Relaxed structures: Fm-3m PtIn2(111) on F-43m ZnSe(111)A

3 cells of PtIn2(111) on 4 of ZnSe(111)A, with [11-2] along [10-1]; the film is strained by +2.1% and +2.1% in the plane and −2.2% along its normal. The learned potential PET-MAD placed the film on the substrate, for up to three pairs of terminations. DFT then relaxed up to 6 Å on each side of the interface, with the rest of the substrate held and the rest of the film rigid, and the same atoms of each slab alone.

The interface (24 In, 12 Pt, 28 Se and 28 Zn atoms), relaxed in r2SCAN+rVV10:
92
Lattice="7.9828 0 0 -3.9914 6.9133 0 0 0 50.4" pbc="T T F"
Zn 5.972 1.14 7.61
Se -1.987 5.759 8.276
Se -0.062 2.266 8.374
Se 4.044 2.282 8.403
Se 2.007 5.814 8.408
Zn 1.977 3.442 9.141
Zn -1.993 3.614 9.325
Zn -3.844 6.835 9.326
Zn -0.131 6.833 9.329
Se 1.993 3.455 11.62
Se -1.996 3.461 11.75
Se -3.987 6.91 11.752
Se -0.004 6.912 11.755
Zn 1.996 1.152 12.524
Zn 5.987 1.152 12.524
Zn 0 4.609 12.524
Zn 3.991 4.609 12.524
Se 1.996 1.152 14.968
Se 5.987 1.152 14.968
Se 0 4.609 14.968
Se 3.991 4.609 14.968
Zn 0 2.304 15.783
Zn 3.991 2.304 15.783
Zn -1.996 5.761 15.783
Zn 1.996 5.761 15.783
Se 0 2.304 18.227
Se 3.991 2.304 18.227
Se -1.996 5.761 18.227
Se 1.996 5.761 18.227
Zn 0 0 19.042
Zn 3.991 0 19.042
Zn -1.996 3.457 19.042
Zn 1.996 3.457 19.042
Se 0 0 21.486
Se 3.991 0 21.486
Se -1.996 3.457 21.486
Se 1.996 3.457 21.486
Zn 1.996 1.152 22.3
Zn 5.987 1.152 22.3
Zn 0 4.609 22.3
Zn 3.991 4.609 22.3
Se 2.002 1.099 24.734
Se 6.039 1.197 24.733
Se 3.935 4.641 24.735
Se -0.001 4.62 24.767
Zn 3.994 2.309 25.386
Zn 0.073 2.32 25.601
Zn -2.026 5.707 25.608
Zn 1.962 5.827 25.603
Se 3.988 2.33 27.868
Se 0.233 2.251 28.032
Se -2.183 5.625 28.044
Se 1.944 6.033 28.037
Zn -1.837 3.271 28.805
Zn 2.092 3.729 28.795
Zn -0.263 6.908 28.813
In -0.002 0.034 29.981
In 3.975 2.328 30.718
In -0.017 4.626 30.759
Pt 2.731 0.039 31.294
Pt 6.596 2.395 31.293
Pt 2.626 4.584 31.279
In 5.483 0.033 32.118
In 1.226 2.168 32.138
In -2.76 4.79 32.12
In 2.609 4.585 34.036
In 6.593 2.306 34.05
In -1.353 6.886 34.053
Pt 1.286 2.277 34.846
Pt 5.258 4.565 34.855
Pt 1.273 6.88 34.857
In 3.933 2.264 35.708
In -0.058 4.568 35.708
In 3.933 6.872 35.708
In 1.271 2.264 37.593
In 5.263 4.568 37.593
In 1.271 6.872 37.593
Pt 3.934 2.264 38.453
Pt -0.057 4.568 38.453
Pt 3.934 6.873 38.453
In 6.596 2.266 39.3
In 2.605 4.571 39.3
In -1.386 6.875 39.3
In 3.937 2.266 41.197
In -0.055 4.571 41.197
In 3.937 6.875 41.197
Pt 6.599 2.265 42.034
Pt 2.607 4.57 42.034
Pt -1.384 6.874 42.034
In 1.277 2.266 42.797
In 5.269 4.57 42.797
In 1.277 6.875 42.797

The slab of F-43m ZnSe(111)A alone (28 Se and 28 Zn atoms), relaxed in r2SCAN+rVV10:
56
Lattice="7.9828 0 0 -3.9914 6.9133 0 0 0 33.6" pbc="T T F"
Zn 5.972 1.14 6.551
Se -1.987 5.759 7.217
Se -0.062 2.266 7.315
Se 4.044 2.282 7.344
Se 2.007 5.814 7.349
Zn 1.977 3.442 8.082
Zn -1.993 3.614 8.265
Zn -3.844 6.835 8.267
Zn -0.131 6.833 8.27
Se 1.993 3.455 10.56
Se -1.996 3.461 10.69
Se -3.987 6.91 10.692
Se -0.004 6.912 10.696
Zn 1.996 1.152 11.464
Zn 5.987 1.152 11.464
Zn 0 4.609 11.464
Zn 3.991 4.609 11.464
Se 1.996 1.152 13.909
Se 5.987 1.152 13.909
Se 0 4.609 13.909
Se 3.991 4.609 13.909
Zn 0 2.304 14.723
Zn 3.991 2.304 14.723
Zn -1.996 5.761 14.723
Zn 1.996 5.761 14.723
Se 0 2.304 17.168
Se 3.991 2.304 17.168
Se -1.996 5.761 17.168
Se 1.996 5.761 17.168
Zn 0 0 17.982
Zn 3.991 0 17.982
Zn -1.996 3.457 17.982
Zn 1.996 3.457 17.982
Se 0 0 20.427
Se 3.991 0 20.427
Se -1.996 3.457 20.427
Se 1.996 3.457 20.427
Zn 1.996 1.152 21.241
Zn 5.987 1.152 21.241
Zn 0 4.609 21.241
Zn 3.991 4.609 21.241
Se 1.988 1.147 23.678
Se 5.989 1.147 23.678
Se -0.003 4.606 23.696
Se 3.989 4.612 23.678
Zn -0.003 2.291 24.539
Zn 3.988 2.303 24.453
Zn -2.007 5.764 24.54
Zn 2.002 5.764 24.538
Se 3.99 2.303 26.941
Se -0.002 2.1 26.985
Zn -1.856 3.536 27.049
Zn 1.852 3.535 27.047
Se -2.172 5.86 26.985
Se 2.167 5.859 26.983
Zn -0.003 6.752 27.049

The strained slab of Fm-3m PtIn2(111) alone (24 In and 12 Pt atoms), relaxed in r2SCAN+rVV10:
36
Lattice="7.9828 0 0 -3.9914 6.9133 0 0 0 25.6" pbc="T T F"
In -0.012 0.041 6.667
In 3.979 2.345 6.667
In -0.012 4.649 6.667
Pt 2.657 0.055 7.441
Pt -1.334 2.36 7.441
Pt 2.657 4.664 7.441
In 5.312 0.046 8.247
In 1.321 2.35 8.247
In -2.671 4.654 8.247
In 2.648 0.046 10.172
In -1.343 2.35 10.172
In 2.648 4.654 10.172
Pt 5.3 0.03 10.982
Pt 1.308 2.334 10.982
Pt 5.3 4.638 10.982
In 7.958 0.026 11.848
In 3.967 2.331 11.848
In -0.024 4.635 11.848
In 5.297 0.026 13.733
In 1.305 2.331 13.733
In 5.297 4.635 13.733
Pt 7.96 0.027 14.593
Pt 3.968 2.331 14.593
Pt -0.023 4.636 14.593
In 2.639 0.029 15.44
In 6.631 2.333 15.44
In 2.639 4.638 15.44
In 7.962 0.029 17.337
In 3.971 2.334 17.337
In -0.021 4.638 17.337
Pt 2.642 0.028 18.174
Pt 6.633 2.333 18.174
Pt 2.642 4.637 18.174
In 5.303 0.029 18.937
In 1.311 2.333 18.937
In 5.303 4.638 18.937

The interface (24 In, 12 Pt, 28 Se and 28 Zn atoms), relaxed in r2SCAN+rVV10:
92
Lattice="7.9828 0 0 -3.9914 6.9133 0 0 0 50.4" pbc="T T F"
Se 3.997 2.266 7.378
Se -1.95 5.787 7.384
Se 1.966 5.786 7.379
Zn 4 0.006 8.357
Zn 2.423 3.704 8.406
Zn 5.571 3.703 8.407
Zn 3.998 6.431 8.406
Se 0.004 0.018 10.78
Se 3.994 0.002 10.807
Se 1.983 3.449 10.779
Se -1.98 3.45 10.783
Zn 2.017 1.144 11.603
Zn 5.972 1.144 11.602
Zn 0.002 4.631 11.603
Zn 3.991 4.611 11.612
Se 1.996 1.152 14.049
Se 5.987 1.152 14.049
Se 0 4.609 14.049
Se 3.991 4.609 14.049
Zn 0 2.304 14.864
Zn 3.991 2.304 14.864
Zn -1.996 5.761 14.864
Zn 1.996 5.761 14.864
Se 0 2.304 17.308
Se 3.991 2.304 17.308
Se -1.996 5.761 17.308
Se 1.996 5.761 17.308
Zn 0 0 18.123
Zn 3.991 0 18.123
Zn -1.996 3.457 18.123
Zn 1.996 3.457 18.123
Se 0 0 20.567
Se 3.991 0 20.567
Se -1.996 3.457 20.567
Se 1.996 3.457 20.567
Zn 1.996 1.152 21.382
Zn 5.987 1.152 21.382
Zn 0 4.609 21.382
Zn 3.991 4.609 21.382
Se 1.996 1.152 23.826
Se 5.987 1.152 23.826
Se 0 4.609 23.826
Se 3.991 4.609 23.826
Zn 4.001 2.295 24.597
Zn 2.007 5.774 24.622
Zn -0.006 2.29 24.68
Zn -2 5.769 24.651
Se 4.059 2.244 27.019
Se 1.992 5.806 27.048
Se -2.176 5.925 27.104
Se -0.038 2.246 27.177
Zn 2.021 3.456 27.577
Zn -1.972 3.583 27.727
Zn -0.068 6.842 27.925
Zn 7.66 0.037 28.574
Se 2.755 3.625 29.935
In 5.151 4.767 30.079
In 0.477 6.551 30.5
In 0.468 1.991 30.792
Pt 3.255 6.617 31.17
Pt 3.118 1.789 31.557
Pt -0.779 4.202 31.639
In 5.756 1.914 32.327
In 1.82 4.503 32.418
In -2.117 6.489 32.449
In 3.247 6.567 34.137
In 3.19 1.895 34.259
In -0.78 4.211 34.333
Pt 5.878 1.887 35.081
Pt 1.925 4.214 35.086
Pt -2.119 6.499 35.14
In 0.556 1.89 35.946
In 4.547 4.195 35.946
In 0.555 6.499 35.946
In 5.877 1.89 37.831
In 1.885 4.195 37.831
In -2.106 6.499 37.831
Pt 0.556 1.891 38.691
Pt 4.548 4.195 38.691
Pt 0.557 6.499 38.691
In 3.219 1.893 39.538
In -0.772 4.197 39.538
In 3.219 6.502 39.538
In 0.559 1.893 41.435
In 4.551 4.197 41.435
In 0.559 6.502 41.435
Pt 3.221 1.892 42.272
Pt -0.77 4.197 42.272
Pt 3.221 6.501 42.272
In 5.883 1.893 43.035
In 1.891 4.197 43.035
In -2.1 6.501 43.035

The slab of F-43m ZnSe(111)A alone (28 Se and 28 Zn atoms), relaxed in r2SCAN+rVV10:
56
Lattice="7.9828 0 0 -3.9914 6.9133 0 0 0 35.84" pbc="T T F"
Se 3.997 2.266 6.794
Se -1.95 5.787 6.8
Se 1.966 5.786 6.795
Zn 4 0.006 7.773
Zn 2.423 3.704 7.822
Zn 5.571 3.703 7.823
Zn 3.998 6.431 7.822
Se 0.004 0.018 10.196
Se 3.994 0.002 10.223
Se 1.983 3.449 10.195
Se -1.98 3.45 10.199
Zn 2.017 1.144 11.02
Zn 5.972 1.144 11.018
Zn 0.002 4.631 11.019
Zn 3.991 4.611 11.028
Se 1.996 1.152 13.465
Se 5.987 1.152 13.465
Se 0 4.609 13.465
Se 3.991 4.609 13.465
Zn 0 2.304 14.28
Zn 3.991 2.304 14.28
Zn -1.996 5.761 14.28
Zn 1.996 5.761 14.28
Se 0 2.304 16.724
Se 3.991 2.304 16.724
Se -1.996 5.761 16.724
Se 1.996 5.761 16.724
Zn 0 0 17.539
Zn 3.991 0 17.539
Zn -1.996 3.457 17.539
Zn 1.996 3.457 17.539
Se 0 0 19.983
Se 3.991 0 19.983
Se -1.996 3.457 19.983
Se 1.996 3.457 19.983
Zn 1.996 1.152 20.798
Zn 5.987 1.152 20.798
Zn 0 4.609 20.798
Zn 3.991 4.609 20.798
Se 1.996 1.152 23.242
Se 5.987 1.152 23.242
Se 0 4.609 23.242
Se 3.991 4.609 23.242
Zn 3.993 2.298 23.972
Zn -1.99 5.763 23.972
Zn 1.992 5.763 23.965
Zn 0.003 2.303 24.339
Se 3.988 2.308 26.387
Se -2 5.762 26.387
Se 2.005 5.756 26.378
Zn 0.006 6.91 26.596
Se -0.004 2.306 27
Zn 2.232 3.592 27.548
Zn 5.749 3.594 27.547
Zn 3.992 6.641 27.546
Se 3.992 4.609 29.077
